Relaxed structures from a DFT study of Ti at the Σ5 (310)[001] symmetric tilt grain boundary in fcc Al

They can include metastable forms and reference structures, such as a clean host or a free molecule. Learned potentials proposed many of the starting structures, and made any amorphous part.

A periodic cell (Al175Ti), relaxed in r2SCAN with the first 24 atoms held:
176
Lattice="7.9893 6.3161 0 -7.9893 6.3161 0 0 0 28.652" pbc="T T T"
Al -0.998 0.87 0
Al -2.996 2.927 0
Al 0.999 2.927 0
Al -4.993 7.186 0
Al -0.999 7.186 0
Al 2.996 7.186 0
Al -2.996 9.243 0
Al 0.999 9.243 0
Al -2.996 5.407 1.286
Al 0.999 5.407 1.286
Al 4.993 5.407 1.286
Al 0.999 11.723 1.286
Al -0.998 3.461 1.794
Al 2.996 3.46 1.794
Al -0.999 9.777 1.794
Al 2.996 9.777 1.794
Al -0.998 3.461 26.858
Al 2.996 3.46 26.858
Al -0.999 9.777 26.858
Al 2.996 9.777 26.858
Al -2.996 5.407 27.366
Al 0.999 5.407 27.366
Al 4.993 5.407 27.366
Al 0.999 11.723 27.366
Al 1.001 1.573 2.379
Al -2.996 7.889 2.383
Al 0.999 7.891 2.379
Al 4.995 7.887 2.378
Al -4.993 6.027 3.038
Al -0.998 6.026 3.038
Al 2.995 6.026 3.042
Al 6.992 6.024 3.043
Al -2.992 4.096 3.712
Al 1.005 4.095 3.726
Al 4.999 4.094 3.725
Al 0.999 10.411 3.727
Al -0.991 2.215 4.3
Al -4.992 8.53 4.306
Al -0.992 8.532 4.308
Al 2.994 8.53 4.302
Al -6.984 6.643 4.95
Al -2.991 6.641 4.94
Al 4.998 6.644 4.949
Al 1.002 6.642 4.95
Al -4.988 4.745 5.567
Al -0.991 4.745 5.566
Al 3 4.748 5.58
Al -0.991 11.065 5.583
Al 1.014 2.847 6.227
Al -2.99 2.85 6.2
Al -2.99 9.163 6.22
Al 0.998 9.165 6.231
Al -0.984 0.96 6.838
Al -4.978 7.262 6.848
Al -0.994 7.264 6.848
Al 3.003 7.278 6.837
Al -2.989 5.372 7.457
Al 1.007 5.38 7.483
Al 5.002 5.39 7.473
Al 1.007 11.694 7.485
Al -0.991 3.497 8.105
Al 3.021 3.48 8.118
Al -0.993 9.796 8.117
Al 3.013 9.815 8.104
Al 5.005 7.915 8.734
Al 1.013 1.586 8.767
Al -2.984 7.88 8.765
Al 1.011 7.902 8.766
Al -4.97 6.012 9.399
Al -0.998 6.008 9.404
Al 3.017 6.015 9.364
Al 6.997 6.016 9.367
Al 1.02 4.128 10.03
Al 5.008 4.129 10.019
Al -2.979 4.15 10.024
Al 1.008 10.446 10.028
Al -1.001 2.241 10.607
Al -4.962 8.531 10.607
Al -0.999 8.529 10.61
Al 3.027 8.562 10.606
Al -7.014 6.622 11.295
Ti -2.978 6.638 11.29
Al 1.06 6.619 11.292
Al 5.011 6.625 11.257
Al 3.045 4.742 11.948
Al -4.971 4.775 11.937
Al -0.988 4.773 11.938
Al -1.012 11.056 11.95
Al -2.976 2.866 12.512
Al 1.001 2.857 12.525
Al -2.976 9.14 12.542
Al 1.035 9.171 12.527
Al -1.031 0.911 13.04
Al 3.063 7.228 13.04
Al -4.995 7.264 13.027
Al -0.949 7.258 13.028
Al -2.971 5.522 14.022
Al 1.017 5.464 14.176
Al 1.012 11.775 14.153
Al -1.001 3.401 14.333
Al 2.996 3.4 14.337
Al -0.958 9.719 14.34
Al 3.035 9.719 14.336
Al 5.017 5.436 14.36
Al -0.957 0.88 15.609
Al -4.977 7.183 15.605
Al -0.98 7.186 15.607
Al 2.995 7.2 15.611
Al -2.98 2.817 16.149
Al 1.008 2.834 16.128
Al -2.981 9.13 16.115
Al 1.02 9.155 16.133
Al -4.977 4.72 16.726
Al -0.981 4.719 16.722
Al 3.018 4.721 16.719
Al -0.991 11.038 16.723
Al -6.969 6.581 17.369
Al -2.982 6.581 17.381
Al 1.008 6.581 17.37
Al 5.009 6.588 17.369
Al -4.978 8.512 18.047
Al -0.982 2.192 18.061
Al -0.99 8.513 18.05
Al 3.005 8.509 18.063
Al -2.981 4.084 18.638
Al 1.014 4.085 18.627
Al 5.006 4.083 18.629
Al 1.01 10.401 18.632
Al -4.983 5.972 19.289
Al -0.987 5.972 19.287
Al 3.008 5.974 19.282
Al 7.001 5.973 19.284
Al 1.013 1.553 19.91
Al -2.983 7.87 19.908
Al 1.008 7.868 19.908
Al 5.005 7.868 19.917
Al 3.005 3.45 20.547
Al -0.99 9.768 20.549
Al -0.986 3.454 20.551
Al 3.005 9.77 20.551
Al -2.985 5.353 21.177
Al 1.007 5.352 21.172
Al 5.003 5.35 21.17
Al 1.009 11.669 21.172
Al -0.991 0.93 21.818
Al -4.986 7.249 21.816
Al -0.994 7.248 21.817
Al 3.001 7.246 21.817
Al -2.99 2.832 22.442
Al 1.005 2.831 22.44
Al -2.99 9.148 22.441
Al 1.002 9.146 22.442
Al -4.991 4.733 23.08
Al -0.993 4.733 23.079
Al 2.999 4.735 23.076
Al -0.994 11.048 23.076
Al -6.986 6.63 23.707
Al -2.992 6.632 23.708
Al 1.002 6.63 23.707
Al 4.998 6.629 23.706
Al -0.994 2.202 24.358
Al -4.992 8.519 24.358
Al -0.995 8.519 24.357
Al 2.998 8.519 24.358
Al -2.992 4.088 24.932
Al 1.001 4.089 24.933
Al 4.997 4.085 24.931
Al 1.001 10.403 24.934
Al -4.993 6.019 25.613
Al -0.998 6.019 25.612
Al 2.998 6.017 25.612
Al 6.992 6.018 25.611
Al 1 1.567 26.277
Al -2.995 7.883 26.278
Al 0.999 7.884 26.277
Al 4.993 7.883 26.277

A periodic cell (Al175Ti), relaxed in r2SCAN with the first 24 atoms held:
176
Lattice="7.9893 6.3161 0 -7.9893 6.3161 0 0 0 28.652" pbc="T T T"
Al -0.998 0.87 0
Al -2.996 2.927 0
Al 0.999 2.927 0
Al -4.993 7.186 0
Al -0.999 7.186 0
Al 2.996 7.186 0
Al -2.996 9.243 0
Al 0.999 9.243 0
Al -2.996 5.407 1.286
Al 0.999 5.407 1.286
Al 4.993 5.407 1.286
Al 0.999 11.723 1.286
Al -0.998 3.461 1.794
Al 2.996 3.46 1.794
Al -0.999 9.777 1.794
Al 2.996 9.777 1.794
Al -0.998 3.461 26.858
Al 2.996 3.46 26.858
Al -0.999 9.777 26.858
Al 2.996 9.777 26.858
Al -2.996 5.407 27.366
Al 0.999 5.407 27.366
Al 4.993 5.407 27.366
Al 0.999 11.723 27.366
Al 1.002 1.57 2.377
Al -2.997 7.884 2.37
Al 1.005 7.885 2.376
Al 4.993 7.885 2.379
Al -4.991 6.023 3.039
Al -0.996 6.021 3.04
Al 2.997 6.023 3.039
Al 6.991 6.021 3.043
Al -2.992 4.093 3.725
Al 1.004 4.093 3.726
Al 4.995 4.093 3.722
Al 1.005 10.409 3.721
Al -0.994 2.204 4.301
Al -4.991 8.522 4.301
Al -0.994 8.521 4.285
Al 3.004 8.524 4.301
Al -2.995 6.633 4.947
Al 1.011 6.634 4.945
Al -6.98 6.631 4.952
Al 4.997 6.633 4.952
Al -4.987 4.738 5.58
Al -0.991 4.739 5.579
Al 3.007 4.741 5.579
Al -0.99 11.049 5.571
Al -2.991 2.837 6.215
Al 1.008 2.837 6.217
Al -2.989 9.149 6.202
Al 1.008 9.149 6.199
Al -0.986 0.935 6.842
Al -0.986 7.255 6.82
Al 3.017 7.252 6.847
Al -4.989 7.254 6.853
Al -2.987 5.368 7.481
Al 1.013 5.367 7.481
Al 5.009 5.353 7.492
Al 1.004 11.669 7.492
Al -0.984 3.475 8.097
Al 3.006 3.465 8.103
Al -0.985 9.77 8.083
Al 3.013 9.782 8.103
Al -2.976 7.896 8.74
Al 1.007 7.895 8.74
Al 1.004 1.558 8.752
Al 5.018 7.876 8.757
Al -4.978 5.989 9.395
Al -0.983 5.996 9.366
Al 3.016 5.987 9.393
Al 7.008 5.962 9.416
Al -2.965 4.111 10.018
Al 1.004 4.11 10.017
Al 5.016 4.1 10.038
Al 1.005 10.414 10.037
Al -0.982 2.232 10.592
Al -4.978 8.544 10.596
Al 3.015 8.543 10.598
Al -0.982 8.554 10.609
Al -6.982 6.573 11.3
Al -2.954 6.608 11.281
Al 0.997 6.605 11.282
Al 5.026 6.577 11.298
Al -4.939 4.738 11.943
Al 2.978 4.738 11.946
Ti -0.976 11.014 11.948
Al -0.979 4.725 11.951
Al -2.963 2.834 12.514
Al 1.01 2.831 12.514
Al -2.98 9.179 12.516
Al 1.024 9.171 12.517
Al -0.977 0.907 13.021
Al -4.943 7.225 13.033
Al -0.979 7.189 13.038
Al 2.989 7.224 13.032
Al 5.049 5.393 14.063
Al 0.991 11.705 14.069
Al -0.974 3.352 14.322
Al 3.005 3.389 14.32
Al -0.98 9.709 14.344
Al 3.029 9.705 14.319
Al -2.963 5.425 14.372
Al 1.008 5.429 14.373
Al -0.988 0.898 15.624
Al -5.013 7.2 15.604
Al -0.979 7.248 15.605
Al 3.055 7.198 15.602
Al 1.011 2.848 16.133
Al -2.978 2.852 16.134
Al -2.995 9.174 16.123
Al 1.026 9.178 16.122
Al -4.968 4.742 16.72
Al -0.982 4.75 16.692
Al 2.999 4.741 16.721
Al -0.987 11.058 16.727
Al -6.977 6.606 17.384
Al -2.982 6.613 17.358
Al 1.016 6.616 17.356
Al 5.005 6.609 17.39
Al -0.986 2.224 18.05
Al -4.982 8.529 18.054
Al -0.986 8.537 18.059
Al 3.006 8.533 18.051
Al -2.983 4.107 18.625
Al 1.012 4.105 18.624
Al 5.004 4.104 18.627
Al 1.014 10.421 18.625
Al -4.98 5.989 19.282
Al -0.987 5.989 19.263
Al 3.002 5.99 19.282
Al 7.003 5.992 19.289
Al 1.01 1.571 19.908
Al -2.985 7.887 19.906
Al 1.011 7.888 19.905
Al 5.005 7.89 19.909
Al -0.99 3.472 20.548
Al 3.002 3.468 20.543
Al -0.988 9.789 20.547
Al 3.009 9.786 20.543
Al -2.989 5.37 21.166
Al 1.009 5.37 21.165
Al 4.999 5.369 21.17
Al 1.011 11.684 21.17
Al -0.993 0.949 21.818
Al -4.99 7.264 21.813
Al -0.993 7.261 21.809
Al 3.003 7.265 21.812
Al -2.991 2.846 22.438
Al 1.004 2.845 22.439
Al -2.992 9.163 22.435
Al 1.006 9.162 22.433
Al -4.99 4.747 23.077
Al -0.995 4.746 23.074
Al 3.001 4.745 23.076
Al -0.995 11.062 23.076
Al -6.985 6.642 23.707
Al -2.991 6.641 23.703
Al 1.004 6.641 23.702
Al 4.996 6.641 23.707
Al -0.995 2.211 24.357
Al -4.991 8.528 24.354
Al -0.996 8.529 24.352
Al 2.999 8.526 24.353
Al -2.992 4.094 24.929
Al 1.003 4.095 24.928
Al 4.997 4.094 24.93
Al 1.002 10.412 24.931
Al -4.991 6.027 25.612
Al -0.996 6.028 25.612
Al 2.998 6.026 25.612
Al 6.993 6.025 25.612
Al 1.001 1.57 26.275
Al -2.995 7.887 26.274
Al 1 7.887 26.272
Al 4.992 7.886 26.277

A periodic cell (Al175Ti), relaxed in r2SCAN with the first 24 atoms held:
176
Lattice="7.9893 6.3161 0 -7.9893 6.3161 0 0 0 28.652" pbc="T T T"
Al -0.998 0.87 0
Al -2.996 2.927 0
Al 0.999 2.927 0
Al -4.993 7.186 0
Al -0.999 7.186 0
Al 2.996 7.186 0
Al -2.996 9.243 0
Al 0.999 9.243 0
Al -2.996 5.407 1.286
Al 0.999 5.407 1.286
Al 4.993 5.407 1.286
Al 0.999 11.723 1.286
Al -0.998 3.461 1.794
Al 2.996 3.46 1.794
Al -0.999 9.777 1.794
Al 2.996 9.777 1.794
Al -0.998 3.461 26.858
Al 2.996 3.46 26.858
Al -0.999 9.777 26.858
Al 2.996 9.777 26.858
Al -2.996 5.407 27.366
Al 0.999 5.407 27.366
Al 4.993 5.407 27.366
Al 0.999 11.723 27.366
Al 1.003 1.573 2.382
Al -3 7.89 2.381
Al 1.004 7.889 2.378
Al 4.991 7.89 2.381
Al -4.994 6.022 3.045
Al -0.998 6.023 3.031
Al 2.997 6.025 3.043
Al 6.992 6.021 3.043
Al -2.997 4.095 3.724
Al 1.008 4.095 3.722
Al 4.998 4.095 3.731
Al 1.003 10.412 3.733
Al -0.994 2.215 4.301
Al -4.988 8.529 4.302
Al -0.994 8.524 4.294
Al 2.998 8.528 4.304
Al -2.993 6.636 4.939
Al 1.005 6.636 4.938
Al -6.983 6.64 4.954
Al 4.995 6.642 4.953
Al -4.99 4.746 5.593
Al -0.993 4.747 5.564
Al 3.01 4.745 5.591
Al -0.991 11.059 5.587
Al -2.992 2.856 6.214
Al 1.009 2.853 6.215
Al -2.983 9.154 6.227
Al 1 9.155 6.225
Al -0.987 0.964 6.829
Al -4.981 7.267 6.842
Al -0.989 7.26 6.82
Al 3.003 7.268 6.84
Al -2.979 5.392 7.483
Al 1 5.391 7.483
Al 5.009 5.376 7.492
Al 1.003 11.691 7.49
Al -0.988 3.495 8.102
Al 3.009 3.481 8.123
Al -0.986 9.777 8.142
Al 3.011 9.802 8.123
Al 1.005 1.591 8.735
Al 5.015 7.909 8.734
Al -2.963 7.907 8.771
Al 0.987 7.902 8.771
Al -4.972 6.012 9.374
Al -0.984 6.036 9.397
Al 3.006 6.007 9.377
Al 7.003 6.015 9.362
Al -2.96 4.122 10.03
Al 0.993 4.116 10.033
Al 5.02 4.097 10.029
Al 1.004 10.411 10.03
Al -0.982 2.22 10.596
Al -5.003 8.544 10.601
Al 3.036 8.544 10.597
Ti -0.98 8.556 10.669
Al -6.982 6.602 11.271
Al -2.968 6.634 11.283
Al 1.008 6.63 11.284
Al 5.023 6.607 11.268
Al -4.967 4.733 11.943
Al 3.006 4.736 11.943
Al -0.981 11.05 11.941
Al -0.976 4.708 11.959
Al -2.962 2.829 12.528
Al 1.007 2.826 12.53
Al -2.995 9.164 12.515
Al 1.042 9.16 12.514
Al -0.98 0.883 13.032
Al -4.989 7.222 13.029
Al -0.979 7.194 13.044
Al 3.029 7.226 13.025
Al -0.976 3.359 14.338
Al 3.007 3.374 14.323
Al -2.972 5.445 14.283
Al 1.018 5.443 14.258
Al 5.03 5.396 14.298
Al -0.975 9.693 14.335
Al 3.028 9.692 14.322
Al 1.005 11.715 14.297
Al -0.978 0.879 15.608
Al -4.97 7.203 15.608
Al -0.977 7.22 15.603
Al 3.014 7.204 15.607
Al -2.979 2.831 16.135
Al 1.017 2.829 16.135
Al -2.985 9.157 16.122
Al 1.024 9.156 16.124
Al -4.974 4.731 16.702
Al -0.981 4.734 16.693
Al 3.011 4.731 16.7
Al -0.981 11.041 16.719
Al -6.97 6.595 17.369
Al -2.976 6.597 17.363
Al 1.014 6.599 17.364
Al 5.007 6.595 17.37
Al -0.983 8.53 18.046
Al -0.984 2.205 18.051
Al -4.978 8.523 18.051
Al 3.009 8.524 18.054
Al -2.981 4.096 18.624
Al 1.015 4.097 18.623
Al 5.004 4.095 18.627
Al 1.019 10.409 18.631
Al -4.978 5.981 19.275
Al -0.984 5.985 19.27
Al 3.008 5.981 19.276
Al 7.003 5.983 19.279
Al 1.013 1.559 19.905
Al -2.98 7.876 19.905
Al 1.012 7.876 19.906
Al 5.007 7.875 19.907
Al -0.986 3.461 20.539
Al 3.008 3.46 20.544
Al -0.986 9.776 20.544
Al 3.008 9.776 20.545
Al -2.986 5.36 21.166
Al 1.013 5.361 21.165
Al 5.002 5.361 21.168
Al 1.013 11.678 21.168
Al -0.99 0.937 21.814
Al -4.985 7.253 21.811
Al -0.99 7.253 21.81
Al 3.003 7.254 21.812
Al -2.987 2.837 22.437
Al 1.005 2.837 22.436
Al -2.987 9.153 22.437
Al 1.007 9.152 22.437
Al -4.988 4.739 23.073
Al -0.994 4.742 23.073
Al 3.001 4.74 23.074
Al -0.991 11.053 23.075
Al -6.984 6.632 23.706
Al -2.991 6.635 23.703
Al 1.007 6.634 23.705
Al 4.999 6.632 23.705
Al -0.994 2.205 24.356
Al -4.989 8.522 24.354
Al -0.994 8.52 24.356
Al 3 8.522 24.354
Al -2.992 4.09 24.93
Al 1.004 4.09 24.929
Al 4.998 4.09 24.93
Al 1.005 10.406 24.931
Al -4.991 6.02 25.611
Al -0.996 6.02 25.611
Al 2.998 6.021 25.613
Al 6.994 6.021 25.612
Al 1.002 1.568 26.275
Al -2.996 7.883 26.273
Al 1.001 7.884 26.273
Al 4.994 7.885 26.277

A periodic cell (Al175Ti), relaxed in r2SCAN with the first 24 atoms held:
176
Lattice="7.9893 6.3161 0 -7.9893 6.3161 0 0 0 28.652" pbc="T T T"
Al -0.998 0.87 0
Al -2.996 2.927 0
Al 0.999 2.927 0
Al -4.993 7.186 0
Al -0.999 7.186 0
Al 2.996 7.186 0
Al -2.996 9.243 0
Al 0.999 9.243 0
Al -2.996 5.407 1.286
Al 0.999 5.407 1.286
Al 4.993 5.407 1.286
Al 0.999 11.723 1.286
Al -0.998 3.461 1.794
Al 2.996 3.46 1.794
Al -0.999 9.777 1.794
Al 2.996 9.777 1.794
Al -0.998 3.461 26.858
Al 2.996 3.46 26.858
Al -0.999 9.777 26.858
Al 2.996 9.777 26.858
Al -2.996 5.407 27.366
Al 0.999 5.407 27.366
Al 4.993 5.407 27.366
Al 0.999 11.723 27.366
Al 0.999 1.576 2.381
Al -2.995 7.889 2.375
Al 1.003 7.891 2.383
Al 4.994 7.891 2.38
Al -4.993 6.029 3.033
Al -0.996 6.031 3.037
Al 2.995 6.024 3.042
Al 6.992 6.029 3.04
Al -2.992 4.103 3.723
Al 1.003 4.102 3.726
Al 4.996 4.103 3.728
Al 1.003 10.421 3.726
Al -0.992 2.222 4.304
Al -4.989 8.536 4.302
Al -0.994 8.538 4.3
Al 2.997 8.539 4.304
Al -2.992 6.651 4.938
Al -6.987 6.649 4.952
Al 1.004 6.649 4.954
Al 4.999 6.647 4.952
Al -4.989 4.758 5.581
Al -0.99 4.761 5.579
Al 3 4.758 5.59
Al -0.99 11.074 5.589
Al -2.989 2.862 6.216
Al 1.008 2.86 6.22
Al -2.991 9.174 6.214
Al 1.004 9.175 6.221
Al -0.985 0.966 6.845
Al -4.984 7.278 6.835
Al -0.989 7.278 6.833
Al 3 7.282 6.845
Al -2.987 5.393 7.474
Al 1.013 5.385 7.498
Al 5.002 5.387 7.493
Al 1.003 11.703 7.501
Al -0.986 3.504 8.106
Al 3.015 3.485 8.123
Al -0.994 9.803 8.123
Al 3.006 9.823 8.105
Al -2.985 7.904 8.734
Al 5.005 7.927 8.731
Al 1.013 1.595 8.754
Al 1.005 7.915 8.754
Al -4.972 6.038 9.386
Al -0.994 6.04 9.387
Al 3.018 6.019 9.384
Al 6.998 6.017 9.384
Al 1.012 4.134 10.043
Al -2.98 4.161 10.023
Al 1.015 10.453 10.044
Al 5.006 4.118 10.058
Al -1 2.263 10.587
Al -4.955 8.589 10.642
Al -1.015 8.585 10.644
Al 3.027 8.581 10.585
Al -6.973 6.642 11.289
Al 1.014 6.643 11.291
Al 5.011 6.645 11.266
Al -2.977 6.683 11.325
Al -4.953 4.781 11.962
Al -1.003 4.778 11.966
Al 3.023 4.759 11.954
Al -0.993 11.071 11.956
Al -2.976 2.884 12.505
Al 0.969 2.88 12.518
Al 1.067 9.196 12.517
Ti -2.979 9.218 12.619
Al -1.001 0.944 13.017
Al -4.991 7.271 13.039
Al -0.966 7.271 13.039
Al 3.031 7.263 13.014
Al 5.015 5.405 14.12
Al -1.003 3.368 14.338
Al 2.932 3.408 14.333
Al -2.973 5.466 14.279
Al 0.982 5.451 14.252
Al -0.895 9.717 14.332
Al 3.046 9.685 14.335
Al 1.052 11.76 14.256
Al -1.015 0.837 15.593
Al 3.05 7.149 15.589
Al -5.001 7.174 15.611
Al -0.951 7.177 15.61
Al -2.978 9.142 15.992
Al -2.979 2.811 16.141
Al 1 2.788 16.123
Al 1.03 9.106 16.122
Al -4.988 4.701 16.71
Al -0.968 4.702 16.709
Al 3.017 4.695 16.722
Al -0.986 11.012 16.722
Al -2.98 6.585 17.338
Al -6.992 6.565 17.363
Al 1.033 6.567 17.363
Al 5.009 6.566 17.392
Al -4.975 8.5 18.034
Al -0.991 8.5 18.033
Al -0.989 2.179 18.054
Al 3.012 8.497 18.05
Al -2.983 4.08 18.624
Al 1.017 4.065 18.622
Al 5.006 4.058 18.605
Al 1.01 10.382 18.62
Al -4.986 5.961 19.267
Al -0.982 5.961 19.268
Al 3.009 5.957 19.286
Al 7.002 5.958 19.286
Al 1.016 1.537 19.903
Al -2.982 7.857 19.893
Al 1.007 7.855 19.902
Al 5.006 7.859 19.909
Al -0.987 3.441 20.543
Al 3.007 3.44 20.537
Al -0.988 9.756 20.538
Al 3.007 9.758 20.54
Al -2.985 5.345 21.163
Al 1.006 5.343 21.168
Al 5.004 5.338 21.16
Al 1.012 11.659 21.166
Al -0.992 0.923 21.811
Al -4.984 7.237 21.807
Al -0.994 7.237 21.808
Al 3.004 7.24 21.81
Al -2.988 2.825 22.435
Al 1.006 2.821 22.431
Al -2.988 9.139 22.432
Al 1.005 9.139 22.432
Al -4.991 4.727 23.074
Al -0.993 4.727 23.076
Al 3 4.725 23.069
Al -0.993 11.041 23.071
Al -6.986 6.622 23.703
Al -2.99 6.624 23.702
Al 1.003 6.623 23.702
Al 5 6.623 23.703
Al -0.993 8.512 24.349
Al -0.996 2.196 24.354
Al -4.991 8.51 24.351
Al 2.999 8.513 24.356
Al -2.991 4.083 24.93
Al 1.004 4.082 24.928
Al 4.997 4.081 24.928
Al 1.001 10.399 24.93
Al -4.993 6.016 25.61
Al -0.994 6.016 25.609
Al 2.997 6.015 25.61
Al 6.993 6.013 25.609
Al 1 1.565 26.273
Al -2.993 7.881 26.271
Al 0.999 7.881 26.274
Al 4.995 7.879 26.274

A periodic cell (Al175Ti), relaxed in r2SCAN with the first 24 atoms held:
176
Lattice="7.9893 6.3161 0 -7.9893 6.3161 0 0 0 28.652" pbc="T T T"
Al -0.998 0.87 0
Al -2.996 2.927 0
Al 0.999 2.927 0
Al -4.993 7.186 0
Al -0.999 7.186 0
Al 2.996 7.186 0
Al -2.996 9.243 0
Al 0.999 9.243 0
Al -2.996 5.407 1.286
Al 0.999 5.407 1.286
Al 4.993 5.407 1.286
Al 0.999 11.723 1.286
Al -0.998 3.461 1.794
Al 2.996 3.46 1.794
Al -0.999 9.777 1.794
Al 2.996 9.777 1.794
Al -0.998 3.461 26.858
Al 2.996 3.46 26.858
Al -0.999 9.777 26.858
Al 2.996 9.777 26.858
Al -2.996 5.407 27.366
Al 0.999 5.407 27.366
Al 4.993 5.407 27.366
Al 0.999 11.723 27.366
Al 1.001 1.572 2.382
Al -2.996 7.887 2.385
Al 1.001 7.89 2.382
Al 4.995 7.886 2.383
Al -4.993 6.023 3.046
Al -0.997 6.026 3.042
Al 2.996 6.024 3.047
Al 6.993 6.025 3.045
Al -2.992 4.097 3.728
Al 1.004 4.098 3.729
Al 4.998 4.094 3.728
Al 1.005 10.411 3.731
Al -0.992 2.213 4.307
Al -4.99 8.527 4.304
Al -0.992 8.528 4.306
Al 2.998 8.526 4.307
Al -6.984 6.638 4.954
Al -2.989 6.64 4.959
Al 1.005 6.639 4.953
Al 4.998 6.639 4.957
Al -4.987 4.745 5.589
Al -0.988 4.746 5.589
Al 3.005 4.746 5.59
Al -0.99 11.063 5.589
Al -2.989 2.843 6.225
Al 1.008 2.844 6.227
Al -2.986 9.163 6.22
Al 1.007 9.16 6.227
Al -0.985 7.265 6.849
Al -0.98 0.942 6.852
Al -4.982 7.264 6.851
Al 3.001 7.259 6.852
Al -2.986 5.369 7.494
Al 1.012 5.37 7.491
Al 5.003 5.368 7.496
Al 1.007 11.686 7.493
Al -0.98 3.473 8.119
Al 3.011 3.47 8.117
Al -0.984 9.785 8.116
Al 3.004 9.79 8.119
Al 1.006 1.562 8.77
Al -2.981 7.885 8.75
Al 1.019 7.878 8.768
Al 5.006 7.883 8.753
Al -4.982 5.997 9.384
Al -0.975 5.996 9.384
Al 3.016 5.981 9.408
Al 7.002 5.98 9.41
Al -2.978 4.109 10.028
Al 1.011 4.101 10.034
Al 5.012 4.092 10.024
Al 1.02 10.42 10.036
Al -0.993 2.208 10.613
Al 3.027 8.525 10.613
Al -4.971 8.551 10.621
Al -0.987 8.553 10.622
Al -6.979 6.603 11.329
Al -2.974 6.616 11.281
Al 1.028 6.602 11.327
Al 5.014 6.571 11.332
Al -0.988 4.75 11.944
Al -4.963 4.75 11.946
Al 3.026 4.75 11.998
Al -0.992 11.064 12.002
Al -2.976 2.867 12.524
Al 1.007 2.86 12.526
Al 1.03 9.173 12.528
Al -2.975 9.202 12.566
Al -4.952 7.23 13.036
Al -0.993 7.226 13.038
Al -1.009 0.916 13.052
Al 3.049 7.232 13.052
Al -0.99 3.408 14.326
Al 2.971 3.363 14.326
Ti 5.014 5.296 14.336
Al 1.016 5.459 14.326
Al -0.93 9.678 14.326
Al 3.032 9.724 14.325
Al 1.029 11.766 14.323
Al -2.975 5.459 14.352
Al -1.01 0.918 15.6
Al -4.968 7.229 15.614
Al -0.983 7.229 15.614
Al 3.048 7.233 15.599
Al -2.979 2.867 16.128
Al 1.002 2.865 16.127
Al -2.977 9.202 16.085
Al 1.029 9.178 16.124
Al -0.995 11.066 16.649
Al -4.966 4.751 16.706
Al -0.99 4.751 16.706
Al 3.025 4.752 16.651
Al -6.984 6.604 17.328
Al 1.028 6.604 17.327
Al 5.011 6.569 17.317
Al -2.976 6.616 17.362
Al -1.001 2.21 18.038
Al 3.029 8.524 18.036
Al -4.977 8.553 18.03
Al -0.988 8.554 18.029
Al -2.981 4.11 18.624
Al 1.008 4.104 18.619
Al 5.009 4.094 18.627
Al 1.018 10.421 18.618
Al 3.016 5.981 19.241
Al 6.995 5.981 19.242
Al -4.986 5.995 19.266
Al -0.977 5.994 19.265
Al 1.005 1.563 19.884
Al -2.982 7.884 19.901
Al 1.021 7.876 19.885
Al 5.007 7.882 19.899
Al -0.983 3.472 20.533
Al 3.007 3.47 20.535
Al -0.986 9.786 20.538
Al 3.004 9.789 20.534
Al -2.983 5.366 21.156
Al 1.014 5.37 21.158
Al 5.005 5.37 21.156
Al 1.008 11.686 21.161
Al -0.987 0.944 21.802
Al -4.988 7.263 21.801
Al -0.988 7.264 21.803
Al 2.999 7.26 21.8
Al -2.988 2.841 22.429
Al 1.006 2.843 22.426
Al -2.988 9.163 22.434
Al 1.008 9.159 22.427
Al -4.989 4.742 23.064
Al -0.99 4.743 23.062
Al 3.003 4.745 23.062
Al -0.995 11.063 23.063
Al -6.985 6.637 23.699
Al -2.988 6.638 23.693
Al 1.007 6.638 23.698
Al 4.999 6.64 23.696
Al -0.994 2.211 24.348
Al -4.991 8.526 24.348
Al -0.992 8.527 24.347
Al 2.999 8.526 24.346
Al -2.99 4.093 24.925
Al 1.004 4.094 24.923
Al 4.998 4.093 24.925
Al 1.003 10.409 24.923
Al -4.992 6.023 25.607
Al -0.995 6.023 25.607
Al 3 6.023 25.607
Al 6.993 6.023 25.607
Al 0.997 1.571 26.271
Al -2.993 7.887 26.269
Al 0.999 7.888 26.27
Al 4.997 7.885 26.27
